Relaxed point defects in CuAlSi2TeS5 (P2)

Each is one defect in a periodic cell, named by the atoms that it adds and removes. Nearby atoms may have rearranged, and its site needn't be the most stable one. Unless it was free, the lattice is the bulk crystal's, which may come from another functional.

Al in place of one Cu atom (Al6Cu4S25Si10Te5, charge +1, atomic moments summing to 0.4 μB), loosely relaxed in r2SCAN:
50
Lattice="2.8413 -5.3839 7.4398 7.9576 0 -7.2446 5.3995 10.7678 0.0976" pbc="T T T"
S 9.297 1.313 -5.961
S 12.046 9.357 -5.928
Si 10.62 5.385 -4.76
Te 6.663 1.553 -3.554
S 9.347 -1.278 -3.523
S 9.391 4.131 -3.512
S 9.387 9.53 -3.502
Te 12.074 6.909 -3.409
Si 2.794 0.02 -2.366
Si 8.134 0.013 -2.26
Si 8.13 5.377 -2.264
Si 13.536 5.309 -2.197
S 6.854 -1.35 -1.159
S 4.035 1.348 -1.195
S 6.841 4.036 -1.166
S 9.421 1.314 -1.125
S 9.373 6.727 -1.117
S 6.723 9.371 -1.121
S 12.272 4.028 -1.031
S 14.839 6.688 -0.985
Al 2.707 2.72 -0.006
Cu 5.407 -0.018 0.106
Al 8.098 2.659 0.143
Cu 5.385 5.348 0.087
Al 5.394 10.703 0.098
Al 8.086 -2.661 0.215
Cu 10.831 0.034 0.21
Al 13.58 2.608 0.188
Cu 10.782 5.388 0.179
Al 8.023 7.979 0.203
S 3.911 -1.356 1.326
S 6.757 -4.032 1.401
S 6.781 1.32 1.423
S 3.934 4.038 1.366
S 9.367 4.032 1.447
S 9.385 -1.309 1.472
S 12.241 1.362 1.529
S 6.741 6.644 1.475
Si 2.656 -0.065 2.491
Si 8.059 0.014 2.568
Si 8.076 5.347 2.574
Si 13.407 5.414 2.681
Te 4.087 1.532 3.733
Te 4.131 -3.86 3.77
S 6.82 -1.276 3.78
Te 9.558 1.535 3.841
S 6.852 4.077 3.845
Si 5.573 -0.027 5.019
S 6.88 1.27 6.146
S 4.257 -1.324 6.157

Si in place of one S atom (Al5Cu5S24Si11Te5, charge -2), loosely relaxed in r2SCAN:
50
Lattice="2.8413 -5.3839 7.4398 7.9576 0 -7.2446 5.3995 10.7678 0.0976" pbc="T T T"
S 9.386 1.343 -6.071
S 11.904 9.446 -5.905
Si 10.504 5.142 -4.812
Te 6.84 1.694 -3.725
S 9.324 9.483 -3.575
S 9.349 -1.158 -3.549
Si 9.368 3.596 -3.544
Te 11.976 6.817 -3.543
Si 2.756 -0.039 -2.384
Si 8.118 0.102 -2.285
Si 8.259 5.112 -2.232
Si 13.481 5.397 -2.209
S 4.082 1.286 -1.306
S 6.803 -1.295 -1.25
S 9.402 6.679 -1.06
S 14.762 6.72 -1.073
S 6.87 9.417 -1.147
S 9.346 1.312 -0.995
S 6.782 4.035 -1.004
S 12.26 4.053 -1.035
Al 2.793 2.689 -0.047
Al 8.032 -2.705 0.087
Cu 5.424 0.006 0.113
Cu 5.407 5.506 0.095
Cu 10.865 -0.02 0.161
Al 13.526 2.635 0.227
Cu 10.793 5.364 0.228
Cu 16.157 5.388 0.245
Al 8.147 8.056 0.181
Al 8.016 2.659 0.259
S 4.03 4.054 1.23
S 6.778 -4.048 1.413
S 3.954 -1.269 1.409
S 9.331 -1.346 1.354
S 12.219 1.3 1.462
S 9.336 4.029 1.52
S 6.795 6.765 1.481
S 6.75 1.281 1.552
Si 2.646 0.115 2.465
Si 8.116 -0.046 2.594
Si 8.051 5.399 2.584
Si 13.482 5.412 2.698
Te 4.126 -3.858 3.794
S 6.907 -1.31 3.833
S 6.826 4.146 3.832
Te 9.65 1.384 3.896
Te 3.945 1.701 3.895
Si 5.593 0.032 4.957
S 4.338 -1.342 6.115
S 6.877 1.361 6.139

Si in place of one S atom (Al5Cu5S24Si11Te5, charge -1, atomic moments summing to 0.3 μB), loosely relaxed in r2SCAN:
50
Lattice="2.8413 -5.3839 7.4398 7.9576 0 -7.2446 5.3995 10.7678 0.0976" pbc="T T T"
S 9.359 1.318 -6.008
S 11.915 9.446 -5.91
Si 10.564 5.253 -4.813
Te 6.723 1.572 -3.619
S 9.387 9.51 -3.551
S 9.36 -1.214 -3.54
Si 9.399 3.726 -3.529
Te 12.047 6.865 -3.529
Si 2.755 -0.013 -2.385
Si 8.132 0.028 -2.26
Si 8.207 5.234 -2.243
Si 13.513 5.401 -2.205
S 4.045 1.297 -1.259
S 6.824 -1.335 -1.196
S 6.865 9.419 -1.178
S 6.794 4.04 -1.058
S 12.252 4.053 -1.068
S 9.409 6.699 -1.093
S 14.795 6.712 -1.055
S 9.381 1.289 -1.044
Al 2.759 2.68 0.01
Al 8.078 -2.717 0.118
Cu 5.413 -0.008 0.104
Cu 5.408 5.464 0.084
Cu 10.835 -0.025 0.205
Al 8.048 2.662 0.199
Al 13.498 2.66 0.233
Cu 10.786 5.364 0.194
Al 8.121 8.048 0.152
S 4.024 4.061 1.25
S 6.784 -4.068 1.406
S 9.337 -1.354 1.429
S 3.95 -1.309 1.373
S 6.791 6.741 1.446
S 6.761 1.299 1.481
S 12.201 1.327 1.482
S 9.344 4.039 1.479
Si 2.644 0.04 2.451
Si 8.081 -0.008 2.585
Si 8.057 5.394 2.562
Si 13.47 5.396 2.65
Te 4.133 -3.85 3.768
S 6.824 -1.255 3.821
Te 4.064 1.582 3.801
S 6.832 4.144 3.819
Te 9.573 1.46 3.884
Si 5.584 0.022 5.049
S 4.309 -1.338 6.157
S 6.863 1.354 6.176
Cu 8.23 5.375 7.488

Si in place of one Te atom (Al5Cu5S25Si11Te4, charge -2), loosely relaxed in r2SCAN:
50
Lattice="2.8413 -5.3839 7.4398 7.9576 0 -7.2446 5.3995 10.7678 0.0976" pbc="T T T"
Cu 13.355 10.73 -7.109
S 9.334 1.327 -5.901
S 11.916 9.404 -5.869
Si 10.614 5.383 -4.787
Si 5.407 0.15 -4.691
Si 6.689 1.603 -3.589
S 9.384 -1.251 -3.514
S 9.37 4.122 -3.547
Te 12.075 6.908 -3.466
S 9.382 9.511 -3.535
Si 2.782 -0.038 -2.388
Si 7.925 0.132 -2.446
Si 8.135 5.361 -2.268
Si 13.54 5.386 -2.144
S 6.855 -1.388 -1.167
S 4.027 1.318 -1.242
S 9.367 1.281 -1.17
S 6.833 4.03 -1.175
S 6.86 9.429 -1.153
S 12.25 4.021 -1.068
S 9.409 6.665 -1.109
S 14.813 6.68 -0.996
Cu 5.424 -0.039 0.045
Al 2.703 2.62 0.043
Al 8.094 2.605 0.092
Cu 5.404 5.364 0.087
Al 8.108 8.045 0.148
Al 8.056 -2.747 0.176
Cu 10.752 -0.014 0.154
Cu 10.836 5.368 0.234
Al 13.531 2.68 0.27
S 3.952 -1.327 1.341
S 3.948 4.036 1.348
S 9.357 -1.347 1.449
S 6.777 1.299 1.419
S 9.319 4.021 1.43
S 6.783 6.7 1.419
S 6.817 -4.11 1.457
S 12.187 1.293 1.483
Si 2.619 -0.039 2.478
Si 8.07 -0.02 2.544
Si 8.059 5.374 2.552
Te 4.111 -3.886 3.779
S 6.861 -1.269 3.837
Te 4.115 1.5 3.762
S 6.804 4.138 3.809
Te 9.539 1.518 3.852
Si 5.593 -0.011 5.059
S 4.308 -1.354 6.179
S 6.854 1.31 6.212

Si in place of one Cu atom (Al5Cu4S25Si11Te5, charge +3), loosely relaxed in r2SCAN:
50
Lattice="2.8413 -5.3839 7.4398 7.9576 0 -7.2446 5.3995 10.7678 0.0976" pbc="T T T"
S 9.203 1.268 -5.986
S 12.078 9.433 -5.922
Si 10.633 5.369 -4.763
S 9.311 -1.297 -3.514
Te 6.697 1.566 -3.483
S 9.405 4.126 -3.512
S 9.383 9.514 -3.522
Te 12.094 6.907 -3.415
Si 2.743 0.095 -2.446
Si 8.135 5.375 -2.276
Si 8.166 -0.002 -2.19
Si 13.539 5.277 -2.231
S 3.979 1.264 -1.174
S 6.853 4.023 -1.186
S 6.894 -1.398 -1.121
S 9.45 1.316 -1.097
S 9.38 6.745 -1.13
S 6.672 9.438 -1.14
S 12.283 4.04 -1.028
S 14.935 6.641 -0.942
Al 2.668 2.739 -0.055
Cu 5.437 -0.054 0.124
Al 8.101 2.658 0.147
Cu 5.363 5.306 0.051
Si 5.399 10.741 0.102
Cu 10.852 0.046 0.239
Al 13.549 2.571 0.153
Cu 10.765 5.388 0.175
Al 8.028 7.938 0.212
Al 8.147 -2.636 0.296
S 3.873 -1.352 1.31
S 3.914 4.008 1.338
S 6.772 1.328 1.423
S 9.369 4.042 1.444
S 6.692 6.629 1.439
S 9.424 -1.281 1.536
S 12.223 6.667 1.5
S 12.257 1.385 1.562
Si 2.646 -0.1 2.531
Si 8.046 5.343 2.523
Si 8.057 0.05 2.586
Si 8.062 -5.285 2.661
Te 4.092 -3.829 3.708
Te 4.065 1.553 3.707
S 6.809 -1.255 3.773
S 6.862 4.066 3.821
Te 9.576 1.556 3.855
Si 5.552 -0.01 4.995
S 4.23 -1.304 6.126
S 6.88 1.267 6.127

Si in place of one Cu atom (Al5Cu4S25Si11Te5, charge +2, atomic moments summing to 0.6 μB), loosely relaxed in r2SCAN:
50
Lattice="2.8413 -5.3839 7.4398 7.9576 0 -7.2446 5.3995 10.7678 0.0976" pbc="T T T"
Si 7.991 -0.019 -6.98
S 9.447 1.463 -5.941
S 11.736 9.267 -5.806
Si 10.647 5.355 -4.749
Te 6.696 1.48 -3.658
S 9.364 -1.251 -3.616
S 9.411 4.111 -3.494
S 9.273 9.5 -3.481
Te 12.12 6.894 -3.391
Si 2.704 0.099 -2.39
Si 8.167 -0.019 -2.28
Si 8.129 5.374 -2.287
Si 13.553 5.273 -2.161
S 4.053 1.311 -1.258
S 6.909 -1.397 -1.174
S 6.843 4.015 -1.209
S 9.429 1.298 -1.148
S 12.221 4.013 -1.052
S 9.369 6.738 -1.141
S 6.73 9.501 -1.096
S 14.926 6.597 -0.858
Al 2.82 2.783 -0.052
Cu 5.425 5.362 0.048
Cu 5.459 -0.032 0.06
Al 8.096 2.654 0.117
Cu 10.795 -0.034 0.182
Al 13.402 2.526 0.197
Cu 10.744 5.382 0.165
Al 8.063 8.005 0.194
Al 8.114 -2.695 0.261
S 3.951 -1.32 1.299
S 6.778 1.322 1.398
S 9.34 4.045 1.432
S 4.019 4.071 1.359
S 6.734 6.682 1.434
S 9.38 -1.314 1.504
S 12.143 6.676 1.506
S 12.163 1.246 1.558
Si 2.727 -0.007 2.477
Si 8.047 5.367 2.541
Si 8.056 0.04 2.568
Si 13.344 5.361 2.705
Te 4.065 -3.809 3.744
Te 4.135 1.566 3.743
S 6.82 -1.245 3.779
S 6.863 4.084 3.835
Te 9.539 1.553 3.868
Si 5.596 0.013 5.018
S 4.304 -1.319 6.129
S 6.862 1.311 6.187

Al in place of one Si atom (Al11Cu10S50Si19Te10, charge -1), loosely relaxed in r2SCAN:
100
Lattice="2.5581 10.7678 -7.3422 -2.8413 -10.7678 -7.4398 -13.357 0 7.1471" pbc="T T T"
Si -3.019 0.003 -12.41
S -4.259 -1.251 -11.16
Te -1.566 -3.857 -11.113
Te -1.559 1.563 -11.127
Si -5.497 -0.005 -9.902
Si -0.109 5.318 -9.786
S -4.237 -4.077 -8.779
S -6.785 -1.346 -8.796
S -4.226 1.312 -8.757
S -1.396 -1.325 -8.733
S -1.439 4.027 -8.65
S 1.152 6.68 -8.65
Cu -13.635 -0.003 -7.621
Cu -8.222 -5.409 -7.521
Cu -2.827 -5.397 -7.464
Al -5.531 -2.734 -7.49
Cu -8.238 -0.023 -7.542
Al -5.545 2.663 -7.491
Cu -2.844 -0.031 -7.448
Al -0.16 2.652 -7.379
Cu -2.862 5.372 -7.418
Al -0.141 8.033 -7.387
S -9.685 -1.334 -6.266
S -12.228 1.33 -6.326
S -9.614 3.96 -6.328
S -4.279 -6.72 -6.197
S -6.838 -4.072 -6.21
S -1.531 -3.997 -6.17
S -4.287 -1.35 -6.172
S -6.856 1.313 -6.218
S -4.311 4.044 -6.167
S -1.464 1.293 -6.111
S -1.466 6.704 -6.106
S 1.107 9.429 -6.081
Si -10.976 -5.385 -5.17
Si -10.972 0.019 -5.17
Si -5.558 -5.387 -5.071
Si -5.583 -0.006 -5.077
Si -5.607 5.384 -5.067
Si -0.182 -0.027 -4.978
Si -0.189 5.378 -4.974
Te -9.515 -9.232 -3.866
S -12.212 -6.634 -3.918
Te -9.515 -3.847 -3.863
S -12.207 -1.234 -3.917
S -6.805 -6.638 -3.823
S -6.816 -1.251 -3.811
Te -4.125 1.528 -3.762
Te -9.518 1.562 -3.849
S -12.27 4.062 -3.817
S -6.803 4.14 -3.787
Te -9.484 6.94 -3.828
Te -4.138 6.923 -3.77
Te -4.112 -3.868 -3.739
S -1.417 -1.27 -3.711
S -1.427 4.128 -3.72
Si -13.456 -5.389 -2.658
Si -13.458 0.013 -2.669
Si -8.042 -5.391 -2.568
Si -8.064 0 -2.56
Si -8.059 5.424 -2.561
Si -2.651 -0.012 -2.466
Si -2.674 5.38 -2.472
S -14.737 -6.74 -1.568
S -12.171 -9.48 -1.542
S -9.337 -6.722 -1.473
S -12.193 -4.06 -1.528
S -9.352 -1.343 -1.451
S -12.194 1.312 -1.5
S -6.78 -4.068 -1.414
S -3.948 -1.344 -1.355
S -6.787 1.311 -1.409
S -3.955 4.033 -1.359
S -9.332 4.052 -1.445
S -6.757 6.696 -1.376
S -9.346 9.441 -1.426
S -1.384 1.311 -1.318
Al -13.444 -8.104 -0.259
Al -13.548 -2.739 -0.254
Cu -10.819 -5.413 -0.22
Cu -10.805 -0.023 -0.19
Cu -10.804 5.36 -0.199
Al -8.108 -2.736 -0.144
Cu -5.402 -0.025 -0.102
Al -8.098 2.668 -0.144
Al -8.089 8.043 -0.141
Al -2.695 2.661 -0.048
S -12.264 -1.359 1.05
S -9.431 -4.081 1.108
S -9.409 1.31 1.124
S -12.255 4.037 1.073
S -9.41 6.695 1.126
S -6.853 -1.345 1.161
S -4.013 1.311 1.218
S -6.838 4.036 1.177
Al -13.562 -5.417 2.154
Si -8.142 -0.007 2.274
S -9.379 -1.264 3.511
Te -12.085 1.52 3.473
Si -10.618 -0.019 4.777
